Relaxed structures: P4/mmm PdHg(101) on P63/mmc Mg(10-11)

10 cells of PdHg(101) on 8 of Mg(10-11), with [10-1] along [4-51-3]; the film is strained by +2.1% and −1.2% in the plane and −0.2% along its normal. The learned potential PET-MAD placed the film on the substrate, for up to three pairs of terminations. DFT then relaxed up to 6 Å on each side of the interface, with the rest of the substrate held and the rest of the film rigid, and the same atoms of each slab alone.

The interface (50 Hg, 80 Mg and 50 Pd atoms), relaxed in r2SCAN+rVV10:
180
Lattice="-7.8544 -5.9012 0 9.4253 -11.8023 0 0 0 35.84" pbc="T T F"
Mg 1.575 -16.205 7.084
Mg -3.138 -10.304 7.084
Mg 0.004 -10.304 7.084
Mg 3.146 -10.304 7.084
Mg 6.287 -10.304 7.084
Mg -4.709 -4.403 7.084
Mg -1.567 -4.403 7.084
Mg 1.575 -4.403 7.084
Mg -1.567 -13.017 7.43
Mg 1.575 -13.017 7.43
Mg 4.716 -13.017 7.43
Mg -6.28 -7.115 7.43
Mg -3.138 -7.115 7.43
Mg 0.004 -7.115 7.43
Mg 3.145 -7.115 7.43
Mg -1.567 -1.214 7.43
Mg 0.004 -14.872 9.467
Mg 3.146 -14.872 9.467
Mg -4.709 -8.971 9.467
Mg -1.567 -8.971 9.467
Mg 1.575 -8.971 9.467
Mg 4.716 -8.97 9.467
Mg -3.138 -3.069 9.467
Mg 0.004 -3.069 9.467
Mg 1.572 -17.617 9.888
Mg -3.141 -11.716 9.888
Mg 0.001 -11.716 9.888
Mg 3.143 -11.716 9.888
Mg 6.285 -11.716 9.888
Mg -4.712 -5.815 9.888
Mg -1.57 -5.815 9.888
Mg 1.572 -5.815 9.888
Mg -1.571 -13.568 11.895
Mg 1.571 -13.568 11.895
Mg 4.713 -13.568 11.895
Mg -6.284 -7.667 11.895
Mg -3.142 -7.667 11.895
Mg 0 -7.667 11.895
Mg 3.142 -7.667 11.895
Mg -1.571 -1.766 11.895
Mg 3.142 -16.309 12.297
Mg -1.571 -10.408 12.297
Mg 1.571 -10.408 12.297
Mg 4.713 -10.408 12.297
Mg 7.854 -10.408 12.297
Mg -3.142 -4.507 12.297
Mg 0 -4.507 12.297
Mg 3.142 -4.507 12.297
Mg 0.008 -12.213 14.337
Mg -1.585 -6.326 14.308
Mg 4.735 -6.312 14.331
Mg -0.045 -0.428 14.35
Mg 6.258 -12.256 14.425
Mg 3.12 -12.198 14.371
Mg -4.756 -6.367 14.37
Mg 1.576 -6.31 14.366
Mg 1.652 -15.005 14.665
Mg 4.742 -15.029 14.695
Mg -3.133 -9.107 14.701
Mg 0.038 -9.091 14.692
Mg 6.365 -9.104 14.665
Mg 3.201 -9.022 14.737
Mg -1.554 -3.212 14.669
Mg 1.577 -3.246 14.722
Mg -1.447 -10.865 16.815
Mg 4.723 -10.831 16.827
Mg -3.277 -5.065 16.801
Mg -0.183 -4.996 16.848
Mg 7.805 -10.767 16.893
Mg 1.703 -10.729 16.927
Mg -6.426 -5.051 16.853
Mg 3.328 -5.037 16.945
Mg 0.375 -13.605 16.968
Mg -1.593 -7.712 17.01
Mg 5.131 -7.711 17.02
Mg 6.492 -13.867 17.092
Mg 3.518 -13.583 17.091
Mg -4.753 -7.906 17.082
Mg 1.468 -7.682 17.07
Mg 0.114 -1.833 17.085
Pd -2.609 -11.933 19.049
Pd 3.179 -11.568 19.014
Pd -2.054 -4.162 18.977
Pd 1.381 -16.749 19.102
Pd -0.932 -14.432 19.056
Pd -0.292 -6.576 19.076
Hg 0.214 -11.789 19.226
Pd -4.262 -9.459 19.222
Pd 1.29 -9.145 19.217
Pd -6.119 -7.048 19.168
Hg -5.102 -4.46 19.235
Hg 0.761 -3.842 19.232
Hg 2.026 -14.147 19.327
Pd 5.143 -13.676 19.293
Hg 6.133 -11.14 19.266
Hg -1.502 -9.306 19.299
Hg 4.045 -8.913 19.251
Hg -3.235 -6.798 19.25
Hg 2.466 -6.346 19.315
Hg -1.349 -1.554 19.39
Hg 0.008 -15.721 21.526
Hg 5.945 -7.466 21.526
Hg -1.667 -5.656 21.523
Pd 2.962 -15.424 21.64
Hg 3.888 -12.766 21.598
Hg -3.741 -10.998 21.583
Pd -0.838 -10.708 21.647
Hg 2.047 -10.451 21.566
Hg -5.607 -8.603 21.585
Hg 0.174 -8.033 21.582
Hg -7.507 -6.255 21.596
Pd -4.583 -5.961 21.637
Pd 1.208 -5.367 21.645
Hg -3.54 -3.334 21.576
Pd 0.993 -13.062 21.674
Pd 6.827 -12.452 21.691
Pd 4.969 -10.112 21.651
Pd -2.711 -8.306 21.653
Pd 3.077 -7.766 21.664
Pd -0.638 -3.024 21.659
Hg 1.597 -14.546 23.955
Pd 4.503 -14.251 23.955
Hg -0.288 -12.186 23.955
Pd 2.619 -11.891 23.955
Hg 5.525 -11.596 23.955
Pd 8.431 -11.301 23.955
Hg -2.173 -9.825 23.955
Pd 0.733 -9.53 23.955
Hg 3.64 -9.235 23.955
Pd 6.546 -8.94 23.955
Hg -4.058 -7.465 23.955
Pd -1.152 -7.17 23.955
Hg 1.754 -6.875 23.955
Pd 4.661 -6.58 23.955
Hg -5.943 -5.105 23.955
Pd -3.037 -4.809 23.955
Hg -0.13 -4.514 23.955
Pd 2.776 -4.219 23.955
Hg -2.016 -2.154 23.955
Pd 0.89 -1.859 23.955
Pd 2.137 -16.048 26.296
Pd 0.252 -13.688 26.296
Hg 3.184 -13.375 26.277
Pd 6.064 -13.097 26.296
Pd -1.633 -11.327 26.296
Hg 1.299 -11.014 26.277
Pd 4.179 -10.737 26.296
Hg 7.111 -10.424 26.277
Pd -3.518 -8.967 26.296
Hg -0.586 -8.654 26.277
Pd 2.294 -8.376 26.296
Hg 5.226 -8.064 26.277
Pd -5.403 -6.606 26.296
Hg -2.471 -6.294 26.277
Pd 0.409 -6.016 26.296
Hg 3.341 -5.703 26.277
Hg -4.356 -3.933 26.277
Pd -1.476 -3.656 26.296
Hg 1.456 -3.343 26.277
Hg -0.429 -0.982 26.277
Pd 3.731 -14.865 28.532
Pd 1.846 -12.505 28.532
Pd 7.659 -11.915 28.532
Pd -0.039 -10.144 28.532
Pd 5.773 -9.554 28.532
Pd -1.924 -7.784 28.532
Pd 3.888 -7.194 28.532
Pd -3.809 -5.423 28.532
Pd 2.003 -4.833 28.532
Pd 0.118 -2.473 28.532
Hg 0.855 -15.145 28.797
Hg -1.03 -12.784 28.797
Hg 4.783 -12.194 28.797
Hg -2.915 -10.424 28.797
Hg 2.898 -9.834 28.797
Hg -4.8 -8.063 28.797
Hg 1.012 -7.473 28.797
Hg -6.685 -5.703 28.797
Hg -0.873 -5.113 28.797
Hg -2.758 -2.752 28.797

The strained slab of P4/mmm PdHg(101) alone (50 Hg and 50 Pd atoms), relaxed in r2SCAN+rVV10:
100
Lattice="-7.8544 -5.9012 0 9.4253 -11.8023 0 0 0 23.04" pbc="T T F"
Hg 2.393 -13.903 6.682
Hg 0.508 -11.542 6.683
Hg 6.32 -10.952 6.683
Hg -1.378 -9.182 6.683
Hg 4.435 -8.591 6.683
Hg -3.263 -6.822 6.682
Hg 2.55 -6.231 6.682
Hg -5.148 -4.461 6.682
Hg 0.664 -3.871 6.682
Hg -1.221 -1.511 6.682
Pd 1.406 -16.545 6.967
Pd -0.478 -14.184 6.967
Pd 5.333 -13.594 6.967
Pd -2.364 -11.824 6.967
Pd 3.449 -11.233 6.967
Pd -4.25 -9.464 6.967
Pd 1.563 -8.873 6.968
Pd -6.135 -7.103 6.967
Pd -0.322 -6.513 6.968
Pd -2.208 -4.153 6.968
Hg 0.024 -15.714 9.199
Pd 2.961 -15.405 9.179
Hg -1.861 -13.354 9.199
Pd 1.076 -13.045 9.179
Hg 3.951 -12.764 9.199
Pd 6.888 -12.455 9.179
Hg -3.746 -10.994 9.199
Pd -0.809 -10.684 9.179
Hg 2.067 -10.403 9.199
Pd 5.003 -10.094 9.179
Hg -5.631 -8.633 9.199
Pd -2.695 -8.324 9.179
Hg 0.181 -8.043 9.199
Pd 3.118 -7.734 9.179
Hg -7.516 -6.272 9.199
Pd -4.58 -5.963 9.179
Hg -1.704 -5.682 9.199
Pd 1.233 -5.373 9.179
Hg -3.589 -3.322 9.199
Pd -0.653 -3.013 9.179
Hg 1.64 -14.523 11.519
Pd 4.546 -14.228 11.519
Hg -0.245 -12.163 11.519
Pd 2.661 -11.868 11.519
Hg 5.567 -11.573 11.519
Pd 8.473 -11.278 11.519
Hg -2.13 -9.802 11.519
Pd 0.776 -9.507 11.519
Hg 3.682 -9.212 11.519
Pd 6.588 -8.917 11.519
Hg -4.015 -7.442 11.519
Pd -1.109 -7.147 11.519
Hg 1.797 -6.852 11.519
Pd 4.703 -6.557 11.519
Hg -5.9 -5.081 11.519
Pd -2.994 -4.786 11.519
Hg -0.088 -4.491 11.519
Pd 2.818 -4.196 11.519
Hg -1.973 -2.131 11.519
Pd 0.933 -1.836 11.519
Hg 3.227 -13.352 13.842
Hg 1.342 -10.991 13.842
Hg 7.154 -10.401 13.842
Hg -0.543 -8.631 13.842
Hg 5.269 -8.041 13.842
Hg -2.428 -6.27 13.842
Hg 3.384 -5.68 13.842
Hg -4.313 -3.91 13.842
Hg 1.499 -3.32 13.842
Hg -0.386 -0.959 13.842
Pd 2.18 -16.025 13.861
Pd 0.295 -13.664 13.861
Pd 6.107 -13.074 13.861
Pd -1.59 -11.304 13.861
Pd 4.222 -10.714 13.861
Pd -3.475 -8.943 13.861
Pd 2.337 -8.353 13.861
Pd -5.36 -6.583 13.861
Pd 0.452 -5.993 13.861
Pd -1.433 -3.632 13.861
Pd 3.774 -14.842 16.097
Pd 1.889 -12.482 16.097
Pd 7.701 -11.892 16.097
Pd 0.004 -10.121 16.097
Pd 5.816 -9.531 16.097
Pd -1.881 -7.761 16.097
Pd 3.931 -7.171 16.097
Pd -3.766 -5.4 16.097
Pd 2.046 -4.81 16.097
Pd 0.161 -2.45 16.097
Hg 0.898 -15.122 16.361
Hg -0.987 -12.761 16.361
Hg 4.825 -12.171 16.361
Hg -2.872 -10.401 16.361
Hg 2.94 -9.811 16.361
Hg -4.757 -8.04 16.361
Hg 1.055 -7.45 16.361
Hg -6.642 -5.68 16.361
Hg -0.83 -5.09 16.361
Hg -2.715 -2.729 16.361
